Relaxed structures from a DFT study of atomic N adsorbed on α-cristobalite SiO2(101) with 4.9 Si-CH3 per nm²

They can include metastable forms and reference structures, such as a clean host or a free molecule. Learned potentials proposed many of the starting structures, and made any amorphous part.

A slab (C8H32NO56Si32, net moment 1 μB), relaxed in r2SCAN+rVV10 with the first 40 atoms held:
129
Lattice="12.8567 0 0 -2.0524 12.6918 0 0 0 26" pbc="T T F"
H 7.08 2.814 5
H 3.353 5.987 5
H -0.375 9.16 5
H 8.755 12.333 5
H 1.73 0.184 5.474
H 10.859 3.357 5.474
H 7.132 6.53 5.474
H 3.405 9.703 5.474
O 5.86 1.102 6.332
O 2.133 4.275 6.332
O 11.262 7.448 6.332
O 7.535 10.621 6.332
Si 6.589 2.542 6.355
Si 2.862 5.715 6.355
Si -0.866 8.888 6.355
Si 8.264 12.061 6.355
Si 2.254 0.294 6.843
O 9.267 0.518 6.773
Si 11.383 3.467 6.843
O 5.539 3.691 6.773
Si 7.656 6.64 6.843
O 1.812 6.864 6.773
Si 3.929 9.813 6.843
O 10.941 10.037 6.773
O 0 2.816 6.898
O 9.129 5.989 6.898
O 5.402 9.162 6.898
O 1.675 12.335 6.898
Si 5.232 0.017 7.345
O 2.383 1.84 7.29
Si 1.505 3.19 7.345
O 11.512 5.013 7.29
Si 10.634 6.363 7.345
O 7.785 8.186 7.29
Si 6.907 9.536 7.345
O 4.058 11.358 7.29
O 7.806 2.577 7.414
O 4.078 5.75 7.414
O 0.351 8.923 7.414
O 9.48 12.096 7.414
Si 9.103 1.719 7.843
Si 5.375 4.892 7.839
Si 1.649 8.066 7.843
Si 10.777 11.238 7.842
O 10.408 2.672 7.865
O 6.679 5.847 7.867
O 2.954 9.019 7.864
O -0.774 12.191 7.865
O 5.273 0.631 8.843
O 1.545 3.802 8.843
O 10.668 6.981 8.841
O 6.96 10.167 8.832
O 8.89 1.127 9.327
O 5.158 4.284 9.316
O 1.453 7.47 9.327
O 10.563 10.639 9.322
Si 4.731 0.365 10.34
Si 1.009 3.537 10.342
Si 10.136 6.711 10.342
O 5.643 8.485 10.336
Si 6.42 9.902 10.324
O 0.256 2.109 10.372
O 9.388 5.281 10.363
O 1.922 11.633 10.366
O 5.38 11.063 10.74
O 10.995 0.595 10.835
Si 9.534 1.28 10.799
O 3.703 1.534 10.763
O 7.273 3.763 10.818
Si 5.808 4.436 10.783
O -0.021 4.705 10.763
O 3.561 6.95 10.843
Si 2.094 7.628 10.801
O 9.097 7.869 10.774
O -0.185 10.107 10.828
Si -1.651 10.785 10.795
O 9.686 2.829 11.239
O 5.958 5.992 11.204
O 2.242 9.181 11.229
O -1.499 12.338 11.228
Si 5.066 7.335 11.306
O 5.941 0.396 11.418
Si 12.488 0.98 11.355
O 2.222 3.571 11.415
Si 8.758 4.161 11.353
O 11.354 6.745 11.409
O 7.623 9.927 11.401
Si 1.302 10.503 11.352
O 8.558 0.529 11.846
O 4.84 3.699 11.84
O 1.116 6.875 11.837
O 10.236 10.033 11.841
Si 5.212 12.245 11.841
Si 3.539 2.727 11.855
Si -0.183 5.903 11.851
Si 8.929 9.068 11.862
N 5.16 7.884 12.925
C 12.413 1.548 13.109
C 8.666 4.747 13.097
H 5.146 8.873 13.116
C 1.218 11.077 13.104
H 11.585 2.249 13.231
H 7.886 5.506 13.197
H 0.373 11.758 13.225
H 0.468 2.052 13.43
H 9.602 5.187 13.442
H 2.118 11.606 13.42
C 5.036 11.547 13.54
C 3.375 2.092 13.575
C -0.35 5.267 13.57
C 8.712 8.456 13.581
H 4.216 10.828 13.599
H 2.578 1.354 13.673
H 11.712 4.527 13.666
H 7.813 7.847 13.688
H 12.237 0.701 13.775
H 8.414 3.918 13.763
H 1.065 10.228 13.774
H 5.964 11.045 13.828
H 4.31 1.619 13.882
H 0.587 4.796 13.878
H 5.043 5.998 13.897
H 9.574 7.858 13.884
C 5.112 7.064 14.045
H 3.171 2.911 14.268
H -0.557 6.084 14.264
H 8.634 9.3 14.27
H 4.844 12.331 14.275
H 4.959 7.507 15.016

A slab (C8H32NO56Si32, net moment 1 μB), relaxed in r2SCAN+rVV10 with the first 40 atoms held:
129
Lattice="12.8567 0 0 -2.0524 12.6918 0 0 0 26" pbc="T T F"
H 7.08 2.814 5
H 3.353 5.987 5
H -0.375 9.16 5
H 8.755 12.333 5
H 1.73 0.184 5.474
H 10.859 3.357 5.474
H 7.132 6.53 5.474
H 3.405 9.703 5.474
O 5.86 1.102 6.332
O 2.133 4.275 6.332
O 11.262 7.448 6.332
O 7.535 10.621 6.332
Si 6.589 2.542 6.355
Si 2.862 5.715 6.355
Si -0.866 8.888 6.355
Si 8.264 12.061 6.355
Si 2.254 0.294 6.843
O 9.267 0.518 6.773
Si 11.383 3.467 6.843
O 5.539 3.691 6.773
Si 7.656 6.64 6.843
O 1.812 6.864 6.773
Si 3.929 9.813 6.843
O 10.941 10.037 6.773
O 0 2.816 6.898
O 9.129 5.989 6.898
O 5.402 9.162 6.898
O 1.675 12.335 6.898
Si 5.232 0.017 7.345
O 2.383 1.84 7.29
Si 1.505 3.19 7.345
O 11.512 5.013 7.29
Si 10.634 6.363 7.345
O 7.785 8.186 7.29
Si 6.907 9.536 7.345
O 4.058 11.358 7.29
O 7.806 2.577 7.414
O 4.078 5.75 7.414
O 0.351 8.923 7.414
O 9.48 12.096 7.414
Si 9.098 1.718 7.844
Si 5.374 4.892 7.839
Si 1.647 8.063 7.838
Si 10.776 11.238 7.845
O 10.402 2.671 7.864
O 6.68 5.846 7.866
O 2.952 9.018 7.865
O -0.778 12.195 7.865
O 1.589 3.873 8.811
O 10.696 6.997 8.835
O 6.964 10.154 8.843
O 5.266 0.581 8.867
O 8.811 1.108 9.31
O 5.171 4.283 9.319
O 1.439 7.435 9.307
O 10.573 10.633 9.327
O 1.694 11.594 10.219
Si 4.608 0.266 10.31
O 11.558 0.818 10.271
O 9.634 5.163 10.344
Si 10.262 6.646 10.348
O 5.7 8.415 10.324
Si 6.461 9.837 10.343
Si 1.292 3.582 10.365
O 0.886 2.027 10.466
O 7.418 3.808 10.633
Si 5.93 4.413 10.738
O 3.608 6.904 10.733
Si 2.15 7.592 10.747
Si 9.267 1.199 10.849
O 3.713 1.53 10.751
O -0.185 9.876 10.787
Si -1.598 10.66 10.786
O 5.451 11.003 10.815
O 0.13 4.577 10.887
O 9.17 7.719 10.863
N 10.652 0.157 11.112
O 2.313 9.159 11.135
O 6.018 5.957 11.21
Si 0.037 0.926 11.268
O 9.69 2.703 11.268
O 2.575 3.805 11.326
Si 8.868 4.107 11.298
Si 5.08 7.282 11.302
Si 1.278 10.413 11.261
O -1.28 12.178 11.274
O 11.513 6.7 11.37
O 7.672 9.792 11.408
O 5.683 0.061 11.496
Si 3.712 2.749 11.827
O 5.126 3.543 11.836
O 1.237 6.836 11.843
O 10.278 9.941 11.837
O 8.149 0.674 11.873
Si -0.056 5.856 11.883
Si 8.984 8.969 11.889
Si 5.056 12.124 11.917
H 11.663 2.217 12.91
C 12.482 1.497 12.97
C 8.691 4.716 13.029
C 1.237 10.971 13.02
H 7.979 5.543 13.057
C 4.963 7.839 13.057
H 4.103 8.5 13.177
H 0.447 11.708 13.17
H 2.179 11.417 13.335
H 9.634 5.071 13.447
H 5.849 8.379 13.39
H 0.469 1.992 13.453
C 3.419 2.131 13.537
H 12.157 0.664 13.595
H 2.572 1.448 13.591
C -0.268 5.294 13.624
C 8.801 8.411 13.634
C 5.023 11.47 13.636
H 8.31 3.919 13.671
H 11.805 4.542 13.722
H 4.818 6.979 13.715
H 1.029 10.116 13.668
H 7.967 7.723 13.771
H 4.31 10.657 13.766
H 4.303 1.585 13.873
H 6.014 11.095 13.904
H 0.664 4.85 13.98
H 9.712 7.902 13.956
H 3.246 2.954 14.233
H -0.511 6.132 14.281
H 8.647 9.269 14.291
H 4.767 12.268 14.336

A slab (C8H32NO56Si32, net moment 3 μB), relaxed in r2SCAN+rVV10 with the first 40 atoms held:
129
Lattice="12.8567 0 0 -2.0524 12.6918 0 0 0 26" pbc="T T F"
H 7.08 2.814 5
H 3.353 5.987 5
H -0.375 9.16 5
H 8.755 12.333 5
H 1.73 0.184 5.474
H 10.859 3.357 5.474
H 7.132 6.53 5.474
H 3.405 9.703 5.474
O 5.86 1.102 6.332
O 2.133 4.275 6.332
O 11.262 7.448 6.332
O 7.535 10.621 6.332
Si 6.589 2.542 6.355
Si 2.862 5.715 6.355
Si -0.866 8.888 6.355
Si 8.264 12.061 6.355
Si 2.254 0.294 6.843
O 9.267 0.518 6.773
Si 11.383 3.467 6.843
O 5.539 3.691 6.773
Si 7.656 6.64 6.843
O 1.812 6.864 6.773
Si 3.929 9.813 6.843
O 10.941 10.037 6.773
O 0 2.816 6.898
O 9.129 5.989 6.898
O 5.402 9.162 6.898
O 1.675 12.335 6.898
Si 5.232 0.017 7.345
O 2.383 1.84 7.29
Si 1.505 3.19 7.345
O 11.512 5.013 7.29
Si 10.634 6.363 7.345
O 7.785 8.186 7.29
Si 6.907 9.536 7.345
O 4.058 11.358 7.29
O 7.806 2.577 7.414
O 4.078 5.75 7.414
O 0.351 8.923 7.414
O 9.48 12.096 7.414
Si 9.104 1.719 7.842
Si 5.375 4.893 7.841
Si 1.648 8.066 7.841
Si 10.777 11.239 7.841
O 10.408 2.674 7.865
O 6.681 5.845 7.865
O 2.954 9.018 7.865
O -0.774 12.191 7.865
O 5.273 0.632 8.842
O 1.547 3.812 8.839
O 10.676 6.976 8.842
O 6.949 10.15 8.842
O 8.904 1.119 9.325
O 5.162 4.295 9.321
O 1.435 7.468 9.322
O 10.561 10.645 9.323
Si 4.732 0.363 10.337
O 0.249 2.11 10.342
Si 1.006 3.537 10.333
Si 10.137 6.712 10.339
Si 6.411 9.884 10.339
O 9.377 5.289 10.37
O 5.654 8.459 10.366
O 1.925 11.63 10.361
Si 9.538 1.278 10.801
O 3.701 1.531 10.759
O 7.269 3.764 10.83
Si 5.807 4.448 10.792
O -0.026 4.701 10.764
O 3.543 6.939 10.829
Si 2.08 7.621 10.792
O 9.108 7.884 10.753
O -0.186 10.111 10.825
Si -1.648 10.796 10.793
O 5.381 11.054 10.757
O 11.001 0.597 10.866
O 9.69 2.831 11.227
O 5.962 6 11.224
O 2.233 9.174 11.226
O -1.491 12.348 11.227
Si 1.303 10.502 11.348
O 5.941 0.394 11.415
Si 12.502 0.994 11.353
O 2.214 3.563 11.412
Si 8.758 4.158 11.353
O 11.347 6.741 11.414
Si 5.033 7.329 11.35
O 7.62 9.914 11.416
O 8.553 0.535 11.841
O 4.832 3.701 11.838
O 1.107 6.873 11.839
O 10.238 10.047 11.842
Si 3.536 2.724 11.85
Si -0.189 5.898 11.852
Si 8.942 9.07 11.851
Si 5.209 12.244 11.851
C 12.494 1.606 13.098
C 8.679 4.719 13.109
C 4.957 7.898 13.104
C 1.222 11.077 13.099
H 7.845 5.412 13.236
H 4.134 8.604 13.225
H 0.383 11.765 13.219
H 11.564 2.139 13.303
H 0.462 2.292 13.293
H 9.588 5.227 13.432
H 5.873 8.395 13.427
H 2.126 11.596 13.418
C 3.367 2.084 13.568
C -0.362 5.265 13.573
H 7.979 7.664 13.636
C 8.774 8.406 13.56
C 5.03 11.592 13.564
H 2.55 1.369 13.667
H 11.715 4.509 13.661
H 4.197 10.896 13.653
H 12.568 0.778 13.805
H 8.509 3.866 13.77
H 4.773 7.051 13.769
H 1.058 10.229 13.769
N 8.445 11.882 13.789
H 4.291 1.585 13.867
H 0.58 4.815 13.896
H 9.709 7.927 13.859
H 5.94 11.063 13.856
H 3.19 2.905 14.267
H -0.595 6.081 14.26
H 8.565 9.207 14.272
H 4.875 12.407 14.273

A slab (C8H32NO56Si32, net moment 3 μB), relaxed in r2SCAN+rVV10 with the first 40 atoms held:
129
Lattice="12.8567 0 0 -2.0524 12.6918 0 0 0 26" pbc="T T F"
H 7.08 2.814 5
H 3.353 5.987 5
H -0.375 9.16 5
H 8.755 12.333 5
H 1.73 0.184 5.474
H 10.859 3.357 5.474
H 7.132 6.53 5.474
H 3.405 9.703 5.474
O 5.86 1.102 6.332
O 2.133 4.275 6.332
O 11.262 7.448 6.332
O 7.535 10.621 6.332
Si 6.589 2.542 6.355
Si 2.862 5.715 6.355
Si -0.866 8.888 6.355
Si 8.264 12.061 6.355
Si 2.254 0.294 6.843
O 9.267 0.518 6.773
Si 11.383 3.467 6.843
O 5.539 3.691 6.773
Si 7.656 6.64 6.843
O 1.812 6.864 6.773
Si 3.929 9.813 6.843
O 10.941 10.037 6.773
O 0 2.816 6.898
O 9.129 5.989 6.898
O 5.402 9.162 6.898
O 1.675 12.335 6.898
Si 5.232 0.017 7.345
O 2.383 1.84 7.29
Si 1.505 3.19 7.345
O 11.512 5.013 7.29
Si 10.634 6.363 7.345
O 7.785 8.186 7.29
Si 6.907 9.536 7.345
O 4.058 11.358 7.29
O 7.806 2.577 7.414
O 4.078 5.75 7.414
O 0.351 8.923 7.414
O 9.48 12.096 7.414
Si 9.103 1.719 7.841
Si 5.376 4.893 7.841
Si 1.649 8.066 7.841
Si 10.777 11.239 7.841
O 10.408 2.672 7.865
O 6.68 5.846 7.865
O 2.954 9.019 7.865
O -0.774 12.191 7.865
O 5.274 0.631 8.842
O 1.548 3.805 8.842
O 10.677 6.977 8.842
O 6.951 10.152 8.841
O 8.891 1.119 9.321
O 5.163 4.292 9.32
O 1.441 7.47 9.323
O 10.566 10.639 9.32
Si 4.743 0.359 10.341
Si 1.015 3.531 10.34
Si 10.143 6.705 10.339
Si 6.418 9.879 10.339
O 0.263 2.104 10.364
O 9.389 5.279 10.363
O 5.663 8.452 10.357
O 1.939 11.624 10.367
O 11.005 0.587 10.82
Si 9.543 1.27 10.79
O 3.71 1.524 10.768
O 7.277 3.759 10.821
Si 5.815 4.443 10.789
O -0.021 4.693 10.766
O 3.551 6.936 10.83
Si 2.088 7.617 10.793
O 9.111 7.87 10.765
O -0.177 10.106 10.82
Si -1.64 10.788 10.789
O 5.385 11.043 10.767
O 9.697 2.821 11.223
O 5.971 5.995 11.22
O 2.239 9.167 11.236
O -1.485 12.34 11.223
Si 12.494 0.976 11.346
Si 8.766 4.149 11.346
Si 5.044 7.325 11.345
O 5.956 0.392 11.414
O 2.227 3.564 11.414
O 11.354 6.735 11.414
O 7.628 9.907 11.415
Si 1.31 10.498 11.35
O 8.573 0.521 11.84
O 4.844 3.697 11.839
O 1.115 6.863 11.835
O 10.246 10.041 11.838
Si 3.547 2.722 11.854
Si -0.184 5.89 11.853
Si 8.949 9.066 11.854
Si 5.222 12.24 11.854
C 12.411 1.544 13.099
C 8.685 4.719 13.099
C 4.978 7.902 13.096
C 1.218 11.076 13.099
H 11.588 2.252 13.216
H 7.859 5.423 13.217
H 4.16 8.616 13.213
H 0.406 11.799 13.201
H 0.469 2.038 13.428
H 9.598 5.218 13.424
H 5.897 8.394 13.413
H 2.137 11.557 13.436
C 3.38 2.09 13.576
C -0.353 5.256 13.573
C 8.787 8.429 13.574
C 5.052 11.605 13.574
H 2.576 1.361 13.677
H 11.71 4.516 13.667
H 7.989 7.695 13.675
H 4.247 10.877 13.672
H 12.221 0.697 13.762
H 8.501 3.872 13.764
H 4.787 7.062 13.768
H 1.007 10.237 13.766
H 4.311 1.607 13.88
H 0.583 4.787 13.886
H 9.722 7.951 13.875
H 5.982 11.12 13.88
H 3.187 2.911 14.27
H -0.564 6.073 14.267
H 8.592 9.247 14.271
H 4.858 12.425 14.269
N 1.882 7.762 14.651
